Relaxed structures: P63/mmc Nd(0001) on Fm-3m NbN(100)

5 cells of Nd(0001) on 6 of NbN(100), with [1-100] along [011]; the film is strained by +1.3% and −2.6% in the plane and +0.5% along its normal. The learned potential PET-MAD placed the film on the substrate, for up to three pairs of terminations. DFT then relaxed up to 6 Å on each side of the interface, with the rest of the substrate held and the rest of the film rigid, and the same atoms of each slab alone.

The interface (36 N, 36 Nb and 20 Nd atoms), relaxed in r2SCAN+rVV10:
92
Lattice="-6.2286 0 0 -3.1143 -9.3429 0 0 0 35.84" pbc="T T F"
N -9.335 -9.341 6.567
N -6.221 -9.341 6.567
N -6.221 -6.227 6.567
N -3.106 -6.227 6.567
N -6.221 -3.113 6.567
N -3.106 -3.113 6.567
Nb -7.78 -7.785 6.842
Nb -4.666 -7.785 6.842
Nb -7.78 -4.671 6.842
Nb -4.666 -4.671 6.842
Nb -4.666 -1.557 6.842
Nb -1.551 -1.557 6.842
Nb -6.228 -9.342 8.765
Nb -3.114 -9.342 8.765
Nb -6.228 -6.227 8.765
Nb -3.114 -6.227 8.765
Nb -6.228 -3.113 8.765
Nb -3.114 -3.113 8.765
N -7.785 -7.784 8.952
N -4.67 -7.784 8.952
N -4.67 -4.67 8.952
N -1.556 -4.67 8.952
N -4.67 -1.555 8.952
N -1.556 -1.555 8.952
Nb -7.786 -7.786 11.118
Nb -4.671 -7.786 11.118
N -6.229 -6.229 11.118
N -3.114 -6.229 11.118
Nb -4.671 -4.671 11.118
Nb -1.557 -4.671 11.118
N -6.229 -3.114 11.118
N -3.114 -3.114 11.118
Nb -4.671 -1.557 11.118
Nb -1.557 -1.557 11.118
N -3.114 0 11.118
N 0 0 11.118
Nb -6.053 -6.275 13.246
Nb -3.266 -6.259 13.247
Nb -2.925 -3.15 13.228
Nb -6.05 -0.056 13.248
Nb -3.256 -0.046 13.232
N -4.647 -7.972 13.349
N -7.781 -7.694 13.346
N -4.663 -4.561 13.343
Nb -6.372 -3.142 13.25
N -7.763 -4.847 13.359
N -4.644 -1.736 13.373
N -1.546 -1.465 13.415
N -3.109 -6.387 15.447
N -6.204 -6.108 15.447
N -9.298 -9.291 15.476
N -6.224 -3.201 15.477
N -3.095 -3.091 15.459
N -3.106 -0.049 15.469
Nb -7.65 -7.758 15.603
Nb -4.75 -7.775 15.567
Nb -4.562 -4.702 15.584
Nb -1.667 -4.742 15.58
Nb -4.667 -1.594 15.62
Nb -1.521 -1.539 15.643
Nb -6.215 -6.3 17.596
Nb -3.079 -6.193 17.595
Nb -2.977 -3.071 17.623
Nb -6.265 -3.032 17.618
Nb -3.041 -0.124 17.628
Nb -0.062 -0.104 17.623
N -7.762 -7.892 17.802
N -4.639 -7.799 17.821
N -7.724 -4.7 17.846
N -4.639 -4.608 17.78
N -4.645 -1.591 17.962
N -1.531 -1.573 18.097
Nd -7.733 -8.632 20.216
Nd -4.594 -3.852 20.198
Nd -4.61 -7.46 20.311
Nd -7.71 -5.009 20.337
Nd -1.55 -1.568 20.546
Nd -2.65 -7.08 23.39
Nd -5.767 -5.327 23.406
Nd -5.677 -1.542 23.37
Nd -5.736 -9.028 23.498
Nd -2.634 -3.382 23.498
Nd -3.633 -9.035 26.411
Nd -6.748 -7.166 26.411
Nd -3.633 -5.298 26.411
Nd -6.748 -3.429 26.411
Nd -3.633 -1.561 26.411
Nd -5.66 -9.038 29.269
Nd -2.546 -7.17 29.269
Nd -5.66 -5.301 29.269
Nd -2.546 -3.433 29.269
Nd -5.66 -1.564 29.269

The slab of Fm-3m NbN(100) alone (36 N and 36 Nb atoms), relaxed in r2SCAN+rVV10:
72
Lattice="-6.2286 0 0 -3.1143 -9.3429 0 0 0 25.6" pbc="T T F"
N -9.335 -9.341 7.157
N -6.221 -9.341 7.157
N -6.221 -6.227 7.157
N -3.106 -6.227 7.157
N -6.221 -3.113 7.157
N -3.106 -3.113 7.157
Nb -7.78 -7.785 7.432
Nb -4.666 -7.785 7.432
Nb -7.78 -4.671 7.432
Nb -4.666 -4.671 7.432
Nb -4.666 -1.557 7.432
Nb -1.551 -1.557 7.432
Nb -6.228 -9.342 9.355
Nb -3.114 -9.342 9.355
Nb -6.228 -6.227 9.355
Nb -3.114 -6.227 9.355
Nb -6.228 -3.113 9.355
Nb -3.114 -3.113 9.355
N -7.785 -7.784 9.542
N -4.67 -7.784 9.542
N -4.67 -4.67 9.542
N -1.556 -4.67 9.542
N -4.67 -1.555 9.542
N -1.556 -1.555 9.542
Nb -7.786 -7.786 11.708
Nb -4.671 -7.786 11.708
N -6.229 -6.229 11.708
N -3.114 -6.229 11.708
Nb -4.671 -4.671 11.708
Nb -1.557 -4.671 11.708
N -6.229 -3.114 11.708
N -3.114 -3.114 11.708
Nb -4.671 -1.557 11.708
Nb -1.557 -1.557 11.708
N -3.114 0 11.708
N 0 0 11.708
Nb -6.053 -6.265 13.838
Nb -3.256 -6.265 13.841
Nb -6.37 -3.151 13.841
Nb -2.938 -3.151 13.838
Nb -6.053 -0.037 13.838
Nb -3.256 -0.037 13.841
N -4.652 -7.963 13.936
N -7.774 -7.679 13.934
N -7.766 -4.849 13.936
N -4.659 -4.565 13.934
N -4.652 -1.735 13.936
N -1.545 -1.45 13.934
N -3.103 -9.219 16.06
Nb -7.634 -7.798 16.144
Nb -4.798 -7.812 16.14
N -3.101 -6.393 16.062
N -6.217 -6.105 16.06
Nb -4.519 -4.684 16.145
Nb -1.683 -4.698 16.14
N -6.216 -3.279 16.062
N -3.103 -2.99 16.06
Nb -4.798 -1.584 16.14
Nb -1.405 -1.57 16.145
N -3.102 -0.165 16.062
Nb -6.203 -6.288 18.129
Nb -3.105 -6.241 18.131
Nb -3.088 -3.174 18.129
Nb -6.219 -3.127 18.131
Nb -6.203 -0.06 18.129
Nb -3.104 -0.012 18.131
N -4.637 -7.828 18.45
N -7.752 -4.714 18.45
N -4.637 -1.599 18.45
N -7.78 -7.809 18.455
N -4.666 -4.695 18.455
N -1.552 -1.58 18.455

The strained slab of P63/mmc Nd(0001) alone (20 Nd atoms), relaxed in r2SCAN+rVV10:
20
Lattice="-6.2286 0 0 -3.1143 -9.3429 0 0 0 22.4" pbc="T T F"
Nd -3.42 -9.196 6.927
Nd -6.542 -7.307 6.91
Nd -3.404 -5.44 6.901
Nd -6.537 -3.582 6.929
Nd -3.422 -1.697 6.904
Nd -7.595 -9.181 9.749
Nd -4.474 -7.291 9.727
Nd -7.592 -5.443 9.743
Nd -4.476 -3.565 9.736
Nd -1.377 -1.692 9.752
Nd -3.609 -9.145 12.76
Nd -6.723 -7.276 12.76
Nd -3.609 -5.407 12.76
Nd -6.723 -3.539 12.76
Nd -3.609 -1.67 12.76
Nd -5.636 -9.148 15.617
Nd -2.521 -7.28 15.617
Nd -5.636 -5.411 15.617
Nd -2.521 -3.542 15.617
Nd -5.636 -1.674 15.617
